Relaxed point defects in INaBa2O6 (Fm-3m)

Each is one defect in a periodic cell, named by the atoms that it adds and removes. Nearby atoms may have rearranged, and its site needn't be the most stable one. Unless it was free, the lattice is the bulk crystal's, which may come from another functional.

O in place of one Na atom (Ba12I6Na5O37, charge -3), loosely relaxed in r2SCAN+rVV10:
60
Lattice="8.3007 4.1503 -4.1503 4.1503 -8.3007 -4.1503 -4.1503 -4.1503 -8.3007" pbc="T T T"
Ba 6.217 -6.238 -14.533
O 2.232 -8.302 -12.567
O 6.027 -8.357 -12.495
I 4.123 -8.337 -12.544
O 4.159 -6.433 -12.538
Na 4.131 -4.162 -12.464
I 8.153 -4.157 -12.467
O 6.298 -4.14 -12.502
O 8.151 -6.063 -12.431
O 4.133 -1.904 -12.352
I 4.166 0.01 -12.339
O 4.107 -8.312 -10.681
O 0.033 -4.141 -10.562
O 8.141 -4.143 -10.56
O 4.107 0.011 -10.477
Ba 2.065 -2.089 -10.386
Ba 6.222 -2.085 -10.387
Ba 2.161 -10.282 -10.284
Ba 2.156 -6.35 -10.255
Ba 6.106 -6.337 -10.272
O -0.094 -8.33 -10.22
O 4.178 -4.09 -10.2
O -0.053 -1.925 -8.373
O 6.413 -0.071 -8.374
O 1.724 -8.32 -8.289
O -0.116 -6.403 -8.347
O 8.424 -6.421 -8.336
O 4.123 -5.923 -8.287
Na -0.006 -4.165 -8.309
Na 8.298 -4.195 -8.339
I 4.127 -4.053 -8.29
O 10.551 -4.125 -8.252
O 2.227 -4.046 -8.341
O 4.154 -2.19 -8.314
O 8.283 -1.974 -8.276
I 8.318 -0.114 -8.33
Na 4.149 0.027 -8.263
O 4.063 -8.276 -8.228
O -2.235 -4.159 -8.152
O 6.039 -4.087 -8.246
Ba 2.194 -6.365 -6.354
O 4.078 -4.041 -6.391
O 8.249 -0.053 -6.426
Ba 6.358 2.207 -6.369
Ba 6.104 -6.349 -6.335
Ba 6.218 -2.089 -6.222
O 0.071 -4.295 -6.067
O 8.314 -4.19 -6.107
Ba 1.972 -2 -6.138
O 4.294 -0.03 -6.047
O 4.193 -8.312 -5.911
Na 4.14 -4.158 -4.16
O 0.021 -2.404 -4.2
O 2.395 0.011 -4.2
I 4.258 -0.014 -4.155
O 4.182 -6.391 -4.063
O 1.905 -4.268 -4.115
O 4.208 -1.908 -4.126
O 6.112 -0.053 -4.093
Ba 1.979 -1.976 -2.195

O in place of one Na atom (Ba12I6Na5O37, charge +2, atomic moments summing to 0.9 μB), loosely relaxed in r2SCAN+rVV10:
60
Lattice="8.3007 4.1503 -4.1503 4.1503 -8.3007 -4.1503 -4.1503 -4.1503 -8.3007" pbc="T T T"
Ba 6.205 -6.375 -14.512
O 2.237 -8.328 -12.527
I 4.122 -8.318 -12.529
O 6.013 -8.302 -12.519
O 4.122 -6.431 -12.541
O 8.36 -6.004 -12.466
Na 4.092 -4.182 -12.458
I 8.127 -4.176 -12.457
O 6.325 -4.136 -12.472
O 4.146 -1.893 -12.412
I 4.146 -0.011 -12.394
O 4.116 -8.314 -10.672
O -0.003 -4.195 -10.574
O 8.411 -4.175 -10.634
Ba 2.073 -10.372 -10.497
O 4.134 -0.021 -10.518
Ba 2.124 -6.213 -10.413
Ba 2.026 -2.113 -10.368
Ba 6.075 -2.097 -10.363
Ba 6.081 -6.379 -10.254
O 4.127 -4.142 -10.192
O 0.119 -8.314 -10.13
O -0.023 -1.9 -8.369
O 3.771 -8.667 -8.342
O 0.145 -6.503 -8.296
O 8.304 -6.457 -8.31
O 4.131 -6.016 -8.309
Na 0.007 -4.161 -8.318
I 4.128 -4.15 -8.306
Na 8.266 -4.224 -8.327
O 10.563 -4.158 -8.266
O 2.251 -4.146 -8.295
O 6.01 -4.133 -8.331
O 4.134 -2.266 -8.305
O 8.325 -1.966 -8.334
I 8.284 -0.163 -8.325
Na 4.126 -0.005 -8.277
O 6.453 0.065 -8.334
O -2.264 -4.173 -8.206
O 2.448 -8.404 -8.144
O 8.284 0.124 -6.501
O 4.131 -4.147 -6.421
Ba 2.238 -6.282 -6.283
Ba 6.198 -6.266 -6.289
Ba 2.084 -2.02 -6.283
Ba 6.139 -2.166 -6.18
O 8.281 -4.162 -6.1
Ba 6.184 2.034 -6.095
O -0.003 -4.011 -5.994
O 4.162 -0.026 -6.04
O 4.184 -8.277 -5.944
Na 4.128 -4.157 -4.159
O 1.807 -3.997 -4.158
O 4.152 -1.916 -4.155
O 2.28 -0.037 -4.162
I 4.146 -0.037 -4.155
O 6.025 -0.039 -4.153
O 4.131 -6.422 -4.062
O -0.117 -1.684 -3.985
Ba 2.023 -1.921 -2.125

O in place of one Na atom (Ba12I6Na5O37, charge -2, atomic moments summing to 0.8 μB), loosely relaxed in r2SCAN+rVV10:
60
Lattice="8.3007 4.1503 -4.1503 4.1503 -8.3007 -4.1503 -4.1503 -4.1503 -8.3007" pbc="T T T"
I 8.307 -8.275 -16.511
Ba 6.203 -6.234 -14.53
O 2.243 -8.319 -12.555
O 6.016 -8.358 -12.483
I 4.125 -8.344 -12.533
O 4.152 -6.453 -12.521
Na 4.138 -4.157 -12.46
I 8.15 -4.158 -12.462
O 6.297 -4.136 -12.503
O 8.146 -6.048 -12.43
O 4.132 -1.866 -12.377
O 4.102 -8.334 -10.682
O 0.054 -4.141 -10.566
O 8.132 -4.142 -10.572
O 4.109 0.023 -10.499
Ba 2.074 -2.087 -10.379
Ba 6.206 -2.084 -10.384
Ba 2.12 -10.309 -10.309
Ba 2.144 -6.347 -10.26
Ba 6.109 -6.346 -10.265
O -0.094 -8.33 -10.2
O 4.17 -4.111 -10.166
O -0.045 -1.924 -8.368
O 6.415 -0.066 -8.376
O 1.698 -8.323 -8.279
O 4.13 -8.321 -8.267
O -0.116 -6.419 -8.339
O 8.44 -6.422 -8.329
O 4.117 -5.92 -8.258
Na -0.01 -4.171 -8.316
Na 8.296 -4.194 -8.339
O 2.242 -4.067 -8.319
I 4.127 -4.07 -8.273
O 10.567 -4.115 -8.271
O 4.149 -2.208 -8.304
O 8.282 -1.967 -8.295
I 8.307 -0.106 -8.341
Na 4.144 0.024 -8.269
O -2.262 -4.146 -8.182
O 6.019 -4.107 -8.242
O 4.086 -4.056 -6.391
O 8.258 -0.05 -6.449
Ba 6.335 2.192 -6.359
Ba 2.132 -6.311 -6.308
Ba 6.155 -6.312 -6.302
Ba 6.226 -2.088 -6.225
Ba 2.005 -2.016 -6.158
O 0.052 -4.285 -6.071
O 8.313 -4.192 -6.097
O 4.309 -0.023 -6.042
O 4.188 -8.286 -5.908
O 0.016 -2.408 -4.219
O 2.426 0.013 -4.197
I 4.275 -0.01 -4.154
O 4.172 -6.395 -4.079
O 1.889 -4.258 -4.14
Na 4.14 -4.151 -4.148
O 4.229 -1.9 -4.13
O 6.128 -0.045 -4.095
Ba 1.978 -1.968 -2.208

O in place of one Ba atom (Ba11I6Na6O37, charge -2), loosely relaxed in r2SCAN+rVV10:
60
Lattice="8.3007 4.1503 -4.1503 4.1503 -8.3007 -4.1503 -4.1503 -4.1503 -8.3007" pbc="T T T"
Ba 6.448 -6.238 -14.487
O 4.071 -1.922 -12.635
I 4.218 -8.276 -12.466
O 6.103 -8.275 -12.494
O 2.348 -8.226 -12.501
O 4.235 -6.392 -12.487
Na 4.161 -4.143 -12.432
O 6.379 -4 -12.355
I 8.253 -4.049 -12.365
O 8.168 -5.906 -12.211
O 3.97 -0.167 -10.718
O 4.268 -8.215 -10.603
O 0.019 -4.129 -10.552
O 8.245 -3.942 -10.493
Ba 2.041 -2.11 -10.385
Ba 2.061 -6.308 -10.341
Ba 6.205 -6.16 -10.347
Ba 6.203 -1.831 -10.336
O 4.121 -4.132 -10.158
O -0.077 -8.232 -10.089
O 4.971 0.708 -10.117
O -2.348 -4.246 -8.503
O 10.527 -4.23 -8.477
Na 4.059 -8.392 -8.428
O 0.098 -1.842 -8.355
O 8.296 -6.428 -8.3
O -0.012 -6.312 -8.295
O 4.137 -5.999 -8.277
O 2.259 -4.11 -8.272
I 4.142 -4.115 -8.28
O 6.022 -4.13 -8.281
Na 8.304 -4.133 -8.292
O 4.149 -2.238 -8.3
O 1.821 -8.197 -8.198
Na -0.105 -4.046 -8.197
O 8.432 -1.919 -8.219
I 8.397 -0.045 -8.216
Na 4.215 0.062 -8.188
O 6.541 -0.122 -8.046
O 4.161 -4.107 -6.401
Ba 6.199 2.056 -6.371
O 8.516 -0.063 -6.345
O 4.097 -8.342 -6.239
Ba 2.033 -6.18 -6.235
Ba 6.237 -6.204 -6.177
Ba 2.014 -2.083 -6.195
Ba 6.299 -2.088 -6.187
O 8.363 -4.137 -6.052
O 4.133 -0.028 -6.002
O 0.053 -4.222 -5.94
I 4.094 -8.353 -4.404
O 4.059 -6.495 -4.348
O 1.984 -4.17 -4.154
Na 4.262 -4.248 -4.053
O 4.157 -1.89 -4.108
O 2.269 -0.002 -4.121
I 4.147 -0.01 -4.134
O 6.027 -0.013 -4.144
O 0.101 -2.329 -4.043
Ba 2.107 -2.12 -2.084

O in place of one Ba atom (Ba11I6Na6O37, charge -1, atomic moments summing to 0.9 μB), loosely relaxed in r2SCAN+rVV10:
60
Lattice="8.3007 4.1503 -4.1503 4.1503 -8.3007 -4.1503 -4.1503 -4.1503 -8.3007" pbc="T T T"
Ba 6.248 -6.171 -14.492
I 4.189 -8.288 -12.467
O 6.084 -8.28 -12.538
O 2.326 -8.229 -12.483
O 4.219 -6.397 -12.508
Na 4.14 -4.131 -12.432
O 6.383 -4.059 -12.359
I 8.269 -4.114 -12.414
O 8.166 -5.971 -12.294
O 4.151 -1.829 -12.289
O 4.277 -8.213 -10.61
O 0.043 -4.124 -10.559
O 8.295 -4.047 -10.521
O 4.32 0.182 -10.53
Ba 2.069 -6.331 -10.363
Ba 6.201 -6.204 -10.355
Ba 2.037 -2.12 -10.356
Ba 6.283 -2.05 -10.337
O 4.104 -4.188 -10.165
O 5.254 1.089 -10.151
O -0.108 -8.277 -10.128
O -2.311 -4.194 -8.533
Na 4.062 -8.385 -8.408
O 4.136 -2.257 -8.352
O 1.826 -8.253 -8.255
O -0.024 -6.372 -8.3
O 8.308 -6.429 -8.327
Na 8.327 -4.158 -8.291
O 2.254 -4.14 -8.261
I 4.135 -4.139 -8.289
O 6.019 -4.133 -8.318
O 0.077 -1.848 -8.345
I 8.331 -0.033 -8.268
O 4.142 -6.021 -8.24
O 10.628 -4.155 -8.153
Na -0.091 -4.068 -8.217
O 8.375 -1.918 -8.216
O 6.471 -0.132 -8.151
Na 4.195 0.044 -8.234
O 4.168 -4.088 -6.415
O 8.393 -0.003 -6.377
Ba 6.17 2.022 -6.374
Ba 2.029 -6.186 -6.261
O 3.984 -8.481 -6.15
Ba 6.276 -6.166 -6.198
Ba 1.982 -2.084 -6.206
Ba 6.251 -2.096 -6.191
O 8.321 -4.145 -6.058
O 0.017 -4.259 -5.98
O 4.1 -0.043 -6.011
O 4.112 -6.465 -4.395
I 4.154 -8.302 -4.345
O 6.025 -0.01 -4.185
O 1.923 -4.183 -4.148
Na 4.233 -4.238 -4.079
O 0.046 -2.325 -4.108
O 4.145 -1.889 -4.105
O 2.265 0.002 -4.093
I 4.145 -0.01 -4.136
Ba 2.109 -2.121 -2.11

O in place of one Ba atom (Ba11I6Na6O37, charge +1, atomic moments summing to 0.9 μB), loosely relaxed in r2SCAN+rVV10:
60
Lattice="8.3007 4.1503 -4.1503 4.1503 -8.3007 -4.1503 -4.1503 -4.1503 -8.3007" pbc="T T T"
I 8.214 -8.282 -16.541
Ba 6.306 -6.203 -14.439
I 4.184 -8.257 -12.483
O 2.324 -8.242 -12.546
O 6.071 -8.215 -12.486
O 4.355 -1.822 -12.453
O 4.173 -6.374 -12.448
O 8.225 -5.959 -12.396
Na 4.126 -4.128 -12.442
O 6.379 -4.096 -12.396
I 8.262 -4.091 -12.42
O 4.217 -8.258 -10.622
O -0.033 -4.182 -10.594
O 3.952 -0.086 -10.564
O 8.254 -4.11 -10.539
Ba 2.088 -6.317 -10.387
Ba 2.059 -2.12 -10.391
Ba 6.193 -6.204 -10.339
Ba 6.155 -2.139 -10.306
O -0.09 -8.177 -10.132
O 4.114 -4.15 -10.146
O 10.553 -4.29 -8.491
O 8.282 -1.805 -8.524
Na 4.084 -8.356 -8.37
Na 0.116 -4.116 -8.435
O 0.122 -1.818 -8.441
Na 4.191 0.07 -8.351
O 8.259 -6.422 -8.28
O 4.146 -6.041 -8.28
I 4.133 -4.16 -8.265
O 6.015 -4.145 -8.28
Na 8.293 -4.122 -8.298
O 4.115 -2.28 -8.265
O 1.827 -8.193 -8.226
O -0.068 -6.358 -8.225
O 2.261 -4.177 -8.242
I 8.22 0.031 -8.216
O 6.394 -0.072 -8.103
O -2.06 -3.939 -7.924
O -1.656 -3.292 -6.668
O 4.16 -4.175 -6.389
O 8.473 -0.131 -6.408
O -0.401 -3.926 -6.254
Ba 2.048 -1.991 -6.277
Ba 6.092 2.081 -6.298
Ba 2.093 -6.223 -6.247
Ba 6.264 -6.16 -6.207
Ba 6.182 -2.098 -6.183
O 8.379 -4.036 -6.07
O 4.127 0.03 -6.044
O 4.506 -8.234 -5.897
O 1.728 -4.068 -4.511
O 4.158 -1.884 -4.185
O 2.248 -0.029 -4.171
I 4.125 -0.002 -4.167
O 6.009 0.028 -4.168
O 3.99 -6.444 -4.103
Na 4.224 -4.212 -4.079
O -0.074 -2.283 -3.986
Ba 2.102 -2.078 -2.114

O in place of one I atom (Ba12I5Na6O37, charge +1), loosely relaxed in r2SCAN+rVV10:
60
Lattice="8.3007 4.1503 -4.1503 4.1503 -8.3007 -4.1503 -4.1503 -4.1503 -8.3007" pbc="T T T"
Ba 6.246 -6.204 -14.549
O 6.093 -8.306 -12.569
O 3.906 -1.895 -12.618
I 4.213 -8.278 -12.493
O 4.22 -6.411 -12.495
O 8.27 -6.013 -12.52
Na 4.106 -4.193 -12.456
O 6.384 -4.122 -12.468
O 2.331 -8.261 -12.437
I 8.267 -4.125 -12.445
O 0.188 -10.598 -12.096
O 0.659 -11.777 -11.377
O 4.28 -8.261 -10.608
O 8.241 -4.194 -10.569
O -0.045 -4.17 -10.512
Ba 2.055 -6.208 -10.363
Ba 6.2 -6.218 -10.35
Ba 2.006 -2.148 -10.389
Ba 6.236 -2.079 -10.372
Ba 2.275 -10.185 -10.284
O -0.008 -8.189 -10.156
O 4.151 -4.152 -10.174
O 10.557 -4.366 -8.473
O 6.427 -0.026 -8.37
O 1.851 -8.266 -8.26
Na 4.138 -8.305 -8.327
O 4.12 -6.043 -8.279
I 4.14 -4.161 -8.287
O 6.01 -4.176 -8.268
Na 8.246 -4.199 -8.308
O 2.264 -4.144 -8.305
O 4.155 -2.273 -8.302
O 0.039 -1.856 -8.314
O 8.303 -1.921 -8.331
I 8.319 -0.037 -8.298
O 8.254 -6.456 -8.248
O -0.031 -6.396 -8.204
Na -0.019 -4.127 -8.232
Na 4.159 -0.002 -8.226
O -2.317 -3.987 -7.914
O 4.125 -4.168 -6.399
O 8.25 -0.071 -6.423
Ba 6.087 1.942 -6.308
Ba 2.076 -6.267 -6.203
Ba 2.1 -2.104 -6.212
Ba 6.222 -2.111 -6.21
Ba 6.16 -6.273 -6.1
O 8.302 -4.159 -6.068
O 3.891 -8.564 -6.043
O 0.1 -4.158 -6.007
O 4.071 -0.024 -5.985
O 7.806 3.659 -4.629
O 1.9 -4.201 -4.066
Na 4.187 -4.154 -4.096
O 0.035 -2.306 -4.105
O 4.086 -1.899 -4.109
O 2.214 -0.015 -4.068
I 4.089 -0.029 -4.101
O 5.971 -0.042 -4.113
Ba 2.018 -2.08 -2.042

O in place of one I atom (Ba12I5Na6O37, charge +3), loosely relaxed in r2SCAN+rVV10:
60
Lattice="8.3007 4.1503 -4.1503 4.1503 -8.3007 -4.1503 -4.1503 -4.1503 -8.3007" pbc="T T T"
Ba 6.15 -6.182 -14.487
O 3.923 -1.886 -12.585
I 4.189 -8.3 -12.479
O 6.068 -8.31 -12.548
O 4.18 -6.43 -12.477
O 8.283 -6.037 -12.524
I 8.268 -4.152 -12.45
O 6.387 -4.149 -12.489
O 2.307 -8.299 -12.426
Na 4.103 -4.211 -12.443
O 0.243 -10.609 -12.144
O 0.638 -11.79 -11.594
O 4.248 -8.283 -10.592
O 8.234 -4.201 -10.576
O -0.038 -4.16 -10.517
Ba 2.073 -6.212 -10.38
Ba 6.188 -6.244 -10.355
Ba 1.986 -2.181 -10.326
Ba 6.256 -2.179 -10.305
Ba 2.318 -10.144 -10.196
O 0.02 -8.256 -10.174
O 4.146 -4.158 -10.169
O 10.56 -4.338 -8.455
O 8.294 -1.91 -8.35
O 6.412 -0.016 -8.366
Na 4.159 -8.286 -8.296
O -0.047 -6.419 -8.25
O 8.265 -6.441 -8.252
O 4.14 -6.045 -8.272
O 2.26 -4.172 -8.294
I 4.135 -4.166 -8.285
O 6.011 -4.164 -8.274
Na 8.244 -4.188 -8.305
Na 0.026 -4.144 -8.262
O 4.139 -2.282 -8.305
O 0.017 -1.878 -8.302
I 8.299 -0.029 -8.297
O 1.856 -8.277 -8.236
Na 4.139 -0.024 -8.208
O -2.325 -3.955 -7.923
O 4.129 -4.171 -6.401
O 8.254 -0.076 -6.423
Ba 2.031 -6.21 -6.269
Ba 6.071 1.933 -6.3
Ba 6.252 -6.173 -6.236
Ba 2.107 -2.087 -6.215
Ba 6.201 -2.104 -6.196
O 8.29 -4.164 -6.057
O 0.039 -4.115 -6.022
O 4.084 -0.009 -5.985
O 4.031 -8.437 -5.872
O 7.766 3.624 -4.569
O 1.882 -4.2 -4.108
Na 4.177 -4.104 -4.129
O 0.021 -2.294 -4.074
O 4.105 -1.885 -4.109
O 2.226 -0.011 -4.072
I 4.1 -0.015 -4.103
O 5.982 -0.019 -4.121
Ba 2.077 -2.121 -2.099

O in place of one I atom (Ba12I5Na6O37, charge -1, atomic moments summing to 1.7 μB), loosely relaxed in r2SCAN+rVV10:
60
Lattice="8.3007 4.1503 -4.1503 4.1503 -8.3007 -4.1503 -4.1503 -4.1503 -8.3007" pbc="T T T"
Ba 6.414 -6.326 -14.634
O 3.926 -1.882 -12.66
O 2.308 -8.273 -12.487
I 4.188 -8.282 -12.459
Na 4.148 -4.206 -12.474
O 6.063 -8.298 -12.431
O 4.176 -6.412 -12.439
O 8.239 -5.997 -12.44
O 6.402 -4.064 -12.423
O 4.169 -8.285 -10.581
O 8.297 -4.143 -10.558
Ba 1.975 -10.478 -10.483
O 0.015 -4.137 -10.545
Ba 6.124 -1.887 -10.486
Ba 2.071 -6.23 -10.358
Ba 6.21 -6.189 -10.363
Ba 2.125 -2.015 -10.401
O 4.19 0.035 -10.431
O -0.018 -8.25 -10.154
O 4.144 -4.143 -10.177
O 10.573 -4.358 -8.511
Na 4.108 -8.337 -8.361
I -0.018 -8.262 -8.28
O 1.861 -8.296 -8.285
O 0.024 -6.387 -8.276
O 8.309 -6.426 -8.31
O 4.129 -6.035 -8.284
O 6.019 -4.161 -8.285
Na 8.225 -4.17 -8.309
O -2.132 -4.115 -8.254
Na 0.085 -4.126 -8.275
O 2.286 -4.138 -8.296
I 4.157 -4.145 -8.287
O 4.154 -2.268 -8.285
O 0.034 -1.857 -8.311
O 8.363 -1.902 -8.284
O 6.45 -0.053 -8.294
I 8.338 -0.02 -8.279
Na 4.154 -0.004 -8.227
O 4.139 -4.14 -6.409
O 8.301 -0.01 -6.41
Ba 6.123 1.976 -6.34
Ba 2.123 -6.254 -6.155
Ba 2.065 -2.075 -6.204
Ba 6.268 -2.103 -6.233
O 3.943 -8.513 -6.023
Ba 6.11 -6.347 -6.03
O 0.047 -4.172 -6.003
O 8.371 -4.13 -6.041
O 4.098 -0.022 -5.998
O 7.851 3.701 -4.591
O 6.016 -0.027 -4.155
O 4.197 -6.282 -4.104
O 1.912 -4.142 -4.124
Na 4.172 -4.07 -4.125
O 0.012 -2.292 -4.137
O 4.116 -1.865 -4.114
O 2.246 0.015 -4.09
I 4.134 0.008 -4.115
Ba 2.046 -2.029 -2.002

O in place of one I atom (Ba12I5Na6O37, charge -3, atomic moments summing to 1.7 μB), loosely relaxed in r2SCAN+rVV10:
60
Lattice="8.3007 4.1503 -4.1503 4.1503 -8.3007 -4.1503 -4.1503 -4.1503 -8.3007" pbc="T T T"
Ba 6.441 -6.303 -14.696
O 2.296 -8.256 -12.49
I 4.175 -8.269 -12.459
Na 4.157 -4.187 -12.475
O 3.846 -1.96 -12.47
O 6.048 -8.285 -12.394
O 4.165 -6.394 -12.438
O 8.237 -6.009 -12.439
O 6.422 -4.069 -12.39
Ba 1.842 -10.606 -10.652
O 4.142 -8.263 -10.593
O 0.041 -4.15 -10.585
O 8.344 -4.159 -10.563
Ba 6.143 -1.85 -10.553
Ba 2.056 -6.243 -10.355
Ba 6.239 -6.181 -10.368
Ba 2.091 -2.034 -10.353
O 4.09 -0.047 -10.293
O -0.04 -8.256 -10.161
O 4.156 -4.114 -10.191
Na 4.12 -8.324 -8.453
I 0.01 -8.278 -8.294
O 1.878 -8.332 -8.341
O 0.075 -6.417 -8.288
O 8.326 -6.432 -8.339
O 4.142 -6.013 -8.347
O 10.489 -4.439 -8.318
O -2.017 -4.26 -8.301
Na 0.124 -4.161 -8.279
Na 8.235 -4.174 -8.296
O 2.3 -4.121 -8.316
I 4.174 -4.135 -8.306
O 6.036 -4.143 -8.315
O 4.163 -2.259 -8.273
O 8.364 -1.883 -8.256
O 0.021 -1.845 -8.299
O 6.441 -0.051 -8.285
Na 4.166 0.012 -8.177
O 4.154 -4.134 -6.435
O 8.305 0.031 -6.421
O 4.088 -8.363 -6.331
Ba 6.27 -2.092 -6.253
Ba 6.264 2.112 -6.314
Ba 2.052 -2.092 -6.196
Ba 2.27 -6.343 -6.058
O 0.029 -4.183 -6.018
O 8.369 -4.107 -6.03
O 4.152 -0.018 -6.027
Ba 5.976 -6.481 -5.938
I 0.022 -4.144 -4.151
O 1.883 -4.099 -4.155
O -0.015 -2.274 -4.19
O 4.14 -1.865 -4.158
O 2.277 0.009 -4.167
I 4.158 0.007 -4.152
O 6.036 -0.05 -4.173
O 7.767 3.622 -4.175
O 4.044 -6.176 -4.142
Na 4.133 -4.038 -4.131
Ba 1.966 -1.879 -1.912

O in place of one I atom (Ba12I5Na6O37, charge -5), loosely relaxed in r2SCAN+rVV10:
60
Lattice="8.3007 4.1503 -4.1503 4.1503 -8.3007 -4.1503 -4.1503 -4.1503 -8.3007" pbc="T T T"
Ba 6.518 -6.475 -14.804
O 2.253 -8.153 -12.451
O 8.312 -5.996 -12.495
Na 4.187 -4.36 -12.487
O 4.175 -2.285 -12.523
I 4.123 -8.295 -12.406
O 6.453 -4.161 -12.425
I 8.323 -4.136 -12.369
O 5.996 -8.365 -12.329
O 4.197 -6.443 -12.228
Ba 2.41 -1.768 -10.697
O -0.096 -4.408 -10.604
Ba 5.945 -1.874 -10.61
Ba 1.758 -10.519 -10.536
O 4.073 -8.404 -10.532
O 8.25 -4.265 -10.516
Ba 6.269 -6.192 -10.361
Ba 2.058 -6.212 -10.295
O 4.228 0.009 -10.282
O 0.084 -8.144 -10.097
O 4.224 -4.172 -10.137
O -2.11 -4.275 -8.594
O 8.178 -1.867 -8.501
Na 4.143 -8.34 -8.351
O 2.257 -4.07 -8.365
O 10.285 -4.135 -8.366
O 4.056 -6.038 -8.294
Na 0.065 -4.135 -8.347
I 4.121 -4.149 -8.271
Na 8.155 -4.138 -8.272
O -0.124 -1.859 -8.349
I 8.237 -0.01 -8.331
O 1.903 -8.269 -8.171
O 5.988 -4.252 -8.17
O 4.214 -2.276 -8.229
Na 4.156 0.045 -8.161
O 6.389 0.043 -8.216
O 8.291 -6.451 -8.115
O 0.018 -6.408 -8.137
O 8.33 -0.211 -6.464
O 4.051 -4.145 -6.406
Ba 6.235 -2.038 -6.256
O 4.462 -8.42 -6.204
Ba 1.984 -2.113 -6.238
O -0.134 -3.969 -6.059
Ba 6.044 -6.203 -6.029
O 8.298 -4.004 -5.966
O 4.222 0.183 -6.007
Ba 2.253 -6.436 -5.902
Ba 6.443 2.225 -5.935
O 4.073 -1.852 -4.399
O 1.81 -4.169 -4.264
O 2.25 0.035 -4.286
O 4.152 -5.965 -4.089
Na 4.095 -3.919 -4.085
O 6 -0.108 -4.091
I 4.12 -0.002 -4.144
O 0.023 -2.288 -4.013
Ba 1.923 -2.228 -1.93
O 0.63 0.179 -0.633

O in place of one I atom (Ba12I5Na6O37, charge +2, atomic moments summing to 0.9 μB), loosely relaxed in r2SCAN+rVV10:
60
Lattice="8.3007 4.1503 -4.1503 4.1503 -8.3007 -4.1503 -4.1503 -4.1503 -8.3007" pbc="T T T"
Ba 6.17 -6.183 -14.504
O 6.072 -8.311 -12.556
O 3.917 -1.894 -12.56
I 4.193 -8.294 -12.481
O 4.192 -6.424 -12.485
O 8.289 -6.03 -12.525
O 6.383 -4.15 -12.483
I 8.266 -4.142 -12.454
O 2.312 -8.284 -12.421
Na 4.098 -4.201 -12.45
O 0.23 -10.601 -12.151
O 0.7 -11.74 -11.535
O 4.26 -8.273 -10.592
O 8.237 -4.201 -10.577
O -0.045 -4.165 -10.514
Ba 2.06 -6.209 -10.372
Ba 6.195 -6.238 -10.359
Ba 1.993 -2.172 -10.357
Ba 6.256 -2.155 -10.329
Ba 2.327 -10.131 -10.191
O 0.008 -8.236 -10.171
O 4.147 -4.157 -10.173
O 10.554 -4.357 -8.417
O 6.415 -0.009 -8.371
Na 4.155 -8.285 -8.282
O 8.258 -6.45 -8.254
O 4.136 -6.042 -8.275
O 2.266 -4.16 -8.293
I 4.14 -4.162 -8.289
O 6.016 -4.169 -8.281
Na 8.253 -4.194 -8.311
Na 0.026 -4.138 -8.255
O 4.15 -2.276 -8.308
O 0.018 -1.871 -8.3
O 8.285 -1.918 -8.34
I 8.305 -0.036 -8.304
O 1.855 -8.262 -8.249
O -0.052 -6.41 -8.232
Na 4.146 -0.013 -8.205
O -2.31 -3.944 -7.966
O 4.14 -4.168 -6.403
O 8.247 -0.072 -6.427
Ba 6.083 1.941 -6.284
Ba 2.044 -6.242 -6.246
Ba 6.238 -6.192 -6.221
Ba 2.104 -2.098 -6.214
Ba 6.207 -2.101 -6.203
O 8.284 -4.166 -6.059
O 3.924 -8.53 -5.953
O 0.056 -4.14 -6.02
O 4.076 -0.023 -5.983
O 7.781 3.638 -4.568
O 1.889 -4.215 -4.092
Na 4.179 -4.114 -4.121
O 0.04 -2.3 -4.094
O 4.086 -1.894 -4.105
O 2.218 -0.009 -4.069
I 4.092 -0.025 -4.102
O 5.972 -0.038 -4.115
Ba 2.042 -2.112 -2.078

O in place of one I atom (Ba12I5Na6O37, charge -2, atomic moments summing to 2.5 μB), loosely relaxed in r2SCAN+rVV10:
60
Lattice="8.3007 4.1503 -4.1503 4.1503 -8.3007 -4.1503 -4.1503 -4.1503 -8.3007" pbc="T T T"
Ba 6.401 -6.337 -14.649
O 2.291 -8.256 -12.488
I 4.167 -8.281 -12.462
Na 4.144 -4.194 -12.471
O 3.856 -1.951 -12.473
O 6.046 -8.292 -12.413
O 4.17 -6.405 -12.443
O 8.251 -6 -12.436
O 6.401 -4.086 -12.404
O 4.147 -8.273 -10.595
O 0 -4.153 -10.574
O 8.329 -4.137 -10.57
Ba 1.943 -10.509 -10.534
Ba 6.114 -1.9 -10.497
Ba 2.049 -6.232 -10.367
Ba 6.235 -6.188 -10.375
Ba 2.09 -2.041 -10.356
O 4.164 0.007 -10.325
O -0.039 -8.279 -10.17
O 4.149 -4.114 -10.188
Na 4.12 -8.326 -8.446
I -0.021 -8.264 -8.298
O 1.857 -8.289 -8.331
O 0.009 -6.393 -8.309
O 8.311 -6.435 -8.328
O 4.14 -6.019 -8.346
O 10.498 -4.428 -8.316
Na 8.234 -4.18 -8.3
O -2.1 -4.134 -8.293
Na 0.095 -4.143 -8.28
O 2.288 -4.133 -8.309
I 4.161 -4.141 -8.306
O 6.027 -4.146 -8.31
O 4.157 -2.265 -8.268
O 0.023 -1.856 -8.304
O 8.347 -1.904 -8.267
O 6.452 -0.04 -8.282
Na 4.166 0.009 -8.185
O 4.15 -4.16 -6.43
O 8.321 0.017 -6.422
O 4.141 -8.304 -6.305
Ba 6.258 2.11 -6.297
Ba 2.062 -2.094 -6.206
Ba 6.265 -2.086 -6.241
Ba 2.227 -6.367 -6.104
Ba 6.078 -6.382 -6.059
O 0.014 -4.184 -6.02
O 8.363 -4.115 -6.034
O 4.155 -0.017 -6.024
O 1.907 -4.159 -4.165
O 0.024 -2.296 -4.175
O 4.125 -1.872 -4.151
O 2.269 0.006 -4.173
O 6.026 -0.049 -4.15
O 7.765 3.618 -4.171
O 4.173 -6.251 -4.137
I 0.038 -4.175 -4.149
Na 4.155 -4.06 -4.137
I 4.15 0.001 -4.149
Ba 1.941 -1.918 -1.961
